Relaxed structures: Zn2Ga2Sn2BiSb5

In Zn2Ga2Sn2BiSb5, every Bi atom was replaced by P or As. Each began in the structure of Zn2Ga2Sn2BiSb5, and the atoms and the lattice relaxed within its symmetry.

Zn2Ga2Sn2BiSb5 (C2), relaxed in GAM (VASP):
{"group": "C2", "cell": {"a": 6.525, "b": 19.452, "c": 6.525, "beta": 90.34}, "sites": [["Bi", "2a", 0, 0.0158, 0], ["Ga", "4c", 0.2407, 0.5979, 0.2597], ["Sb", "2a", 0, 0.3281, 0], ["Sb", "2a", 0, 0.6749, 0], ["Sb", "2b", 0, 0.1755, 0.5], ["Sb", "2b", 0, 0.5115, 0.5], ["Sb", "2b", 0, 0.8271, 0.5], ["Sn", "4c", 0.2489, 0.418, 0.748], ["Zn", "4c", 0.2492, 0.2504, 0.2472]]}

Zn2Ga2Sn2BiSb5 (C2), relaxed in r2SCAN+SOC (our DFT code):
{"group": "C2", "cell": {"a": 6.319, "b": 18.809, "c": 6.32, "beta": 90.33}, "sites": [["Bi", "2b", 0, 0.5176, 0.5], ["Ga", "4c", 0.2405, 0.0983, 0.7594], ["Sb", "2a", 0, 0.0121, 0], ["Sb", "2a", 0, 0.3254, 0], ["Sb", "2a", 0, 0.6758, 0], ["Sb", "2b", 0, 0.1756, 0.5], ["Sb", "2b", 0, 0.8266, 0.5], ["Sn", "4c", 0.249, 0.418, 0.7504], ["Zn", "4c", 0.2487, 0.7499, 0.7478]]}

Zn2Ga2Sn2BiSb5 (C2), relaxed in HSEsol+SOC (our DFT code):
{"group": "C2", "cell": {"a": 6.258, "b": 18.613, "c": 6.258, "beta": 90.3}, "sites": [["Bi", "2b", 0, 0.5174, 0.5], ["Ga", "4c", 0.2403, 0.098, 0.7592], ["Sb", "2a", 0, 0.0116, 0], ["Sb", "2a", 0, 0.326, 0], ["Sb", "2a", 0, 0.6752, 0], ["Sb", "2b", 0, 0.1753, 0.5], ["Sb", "2b", 0, 0.8275, 0.5], ["Sn", "4c", 0.2485, 0.4183, 0.7503], ["Zn", "4c", 0.2482, 0.75, 0.7479]]}

Zn2Ga2Sn2BiSb5 (C2), relaxed in LDA (CP2K):
{"group": "C2", "cell": {"a": 6.222, "b": 18.504, "c": 6.223, "beta": 90.35}, "sites": [["Bi", "2a", 0, 0.0165, 0], ["Ga", "4c", 0.2422, 0.5979, 0.2576], ["Sb", "2a", 0, 0.3264, 0], ["Sb", "2a", 0, 0.6761, 0], ["Sb", "2b", 0, 0.1764, 0.5], ["Sb", "2b", 0, 0.5125, 0.5], ["Sb", "2b", 0, 0.8253, 0.5], ["Sn", "4c", 0.2499, 0.9181, 0.2511], ["Zn", "4c", 0.2489, 0.2503, 0.248]]}

Zn2Ga2Sn2Sb5P (C2), relaxed in PBEsol (our DFT code):
{"group": "C2", "cell": {"a": 6.152, "b": 18.194, "c": 6.151, "beta": 90.04}, "sites": [["Ga", "4c", 0.2292, 0.5908, 0.2724], ["P", "2b", 0, 0.5121, 0.5], ["Sb", "2a", 0, 0.0187, 0], ["Sb", "2a", 0, 0.331, 0], ["Sb", "2a", 0, 0.6705, 0], ["Sb", "2b", 0, 0.1734, 0.5], ["Sb", "2b", 0, 0.8268, 0.5], ["Sn", "4c", 0.2405, 0.4259, 0.7368], ["Zn", "4c", 0.2485, 0.2499, 0.2409]]}

Zn2Ga2Sn2Sb5P (C2), relaxed in HSE06 (our DFT code):
{"group": "C2", "cell": {"a": 6.182, "b": 18.347, "c": 6.181, "beta": 90.31}, "sites": [["Ga", "4c", 0.2305, 0.0905, 0.7712], ["P", "2a", 0, 0.0116, 0], ["Sb", "2a", 0, 0.3294, 0], ["Sb", "2a", 0, 0.6724, 0], ["Sb", "2b", 0, 0.1696, 0.5], ["Sb", "2b", 0, 0.5174, 0.5], ["Sb", "2b", 0, 0.8331, 0.5], ["Sn", "4c", 0.2399, 0.926, 0.2366], ["Zn", "4c", 0.2484, 0.7495, 0.7406]]}

Zn2Ga2Sn2Sb5P (C2), relaxed in HSEsol+SOC (our DFT code):
{"group": "C2", "cell": {"a": 6.118, "b": 18.148, "c": 6.117, "beta": 90.26}, "sites": [["Ga", "4c", 0.2304, 0.5905, 0.2713], ["P", "2b", 0, 0.5118, 0.5], ["Sb", "2a", 0, 0.0177, 0], ["Sb", "2a", 0, 0.3326, 0], ["Sb", "2a", 0, 0.6698, 0], ["Sb", "2b", 0, 0.1727, 0.5], ["Sb", "2b", 0, 0.8288, 0.5], ["Sn", "4c", 0.24, 0.4259, 0.7366], ["Zn", "4c", 0.2484, 0.2496, 0.2407]]}

Zn2Ga2Sn2Sb5As (C2), relaxed in PBEsol (our DFT code):
{"group": "C2", "cell": {"a": 6.188, "b": 18.342, "c": 6.186, "beta": 90.05}, "sites": [["As", "2b", 0, 0.5134, 0.5], ["Ga", "4c", 0.2376, 0.593, 0.2635], ["Sb", "2a", 0, 0.0167, 0], ["Sb", "2a", 0, 0.3291, 0], ["Sb", "2a", 0, 0.6723, 0], ["Sb", "2b", 0, 0.1742, 0.5], ["Sb", "2b", 0, 0.8266, 0.5], ["Sn", "4c", 0.2431, 0.4236, 0.7407], ["Zn", "4c", 0.2493, 0.2501, 0.2441]]}

Zn2Ga2Sn2Sb5As (C2), relaxed in GAM (VASP):
{"group": "C2", "cell": {"a": 6.403, "b": 19.062, "c": 6.402, "beta": 90.13}, "sites": [["As", "2a", 0, 0.0124, 0], ["Ga", "4c", 0.2396, 0.0925, 0.7613], ["Sb", "2a", 0, 0.3297, 0], ["Sb", "2a", 0, 0.6729, 0], ["Sb", "2b", 0, 0.1714, 0.5], ["Sb", "2b", 0, 0.5147, 0.5], ["Sb", "2b", 0, 0.8313, 0.5], ["Sn", "4c", 0.2422, 0.9239, 0.241], ["Zn", "4c", 0.2497, 0.7502, 0.7444]]}

Zn2Ga2Sn2Sb5As (C2), relaxed in r2SCAN+SOC (our DFT code):
{"group": "C2", "cell": {"a": 6.211, "b": 18.46, "c": 6.21, "beta": 90.19}, "sites": [["As", "2b", 0, 0.5134, 0.5], ["Ga", "4c", 0.2381, 0.5929, 0.263], ["Sb", "2a", 0, 0.0162, 0], ["Sb", "2a", 0, 0.3301, 0], ["Sb", "2a", 0, 0.6718, 0], ["Sb", "2b", 0, 0.1737, 0.5], ["Sb", "2b", 0, 0.8278, 0.5], ["Sn", "4c", 0.2425, 0.4237, 0.7405], ["Zn", "4c", 0.2494, 0.2497, 0.2441]]}

Zn2Ga2Sn2Sb5As (C2), relaxed in HSE06 (our DFT code):
{"group": "C2", "cell": {"a": 6.219, "b": 18.484, "c": 6.219, "beta": 90.31}, "sites": [["As", "2b", 0, 0.5128, 0.5], ["Ga", "4c", 0.2385, 0.5926, 0.2627], ["Sb", "2a", 0, 0.0157, 0], ["Sb", "2a", 0, 0.3314, 0], ["Sb", "2a", 0, 0.6712, 0], ["Sb", "2b", 0, 0.1732, 0.5], ["Sb", "2b", 0, 0.8291, 0.5], ["Sn", "4c", 0.2426, 0.4239, 0.7407], ["Zn", "4c", 0.2493, 0.2497, 0.2439]]}

Zn2Ga2Sn2Sb5As (C2), relaxed in HSEsol+SOC (our DFT code):
{"group": "C2", "cell": {"a": 6.153, "b": 18.278, "c": 6.153, "beta": 90.27}, "sites": [["As", "2b", 0, 0.513, 0.5], ["Ga", "4c", 0.2383, 0.5926, 0.263], ["Sb", "2a", 0, 0.016, 0], ["Sb", "2a", 0, 0.3309, 0], ["Sb", "2a", 0, 0.6715, 0], ["Sb", "2b", 0, 0.1735, 0.5], ["Sb", "2b", 0, 0.8284, 0.5], ["Sn", "4c", 0.2426, 0.4238, 0.7406], ["Zn", "4c", 0.2493, 0.2497, 0.2439]]}

Zn2Ga2Sn2Sb5As (C2), relaxed in LDA (CP2K):
{"group": "C2", "cell": {"a": 6.125, "b": 18.193, "c": 6.123, "beta": 90.07}, "sites": [["As", "2b", 0, 0.5131, 0.5], ["Ga", "4c", 0.2385, 0.5927, 0.2627], ["Sb", "2a", 0, 0.0159, 0], ["Sb", "2a", 0, 0.3296, 0], ["Sb", "2a", 0, 0.6722, 0], ["Sb", "2b", 0, 0.1742, 0.5], ["Sb", "2b", 0, 0.8273, 0.5], ["Sn", "4c", 0.2427, 0.4235, 0.7409], ["Zn", "4c", 0.2496, 0.2503, 0.2443]]}
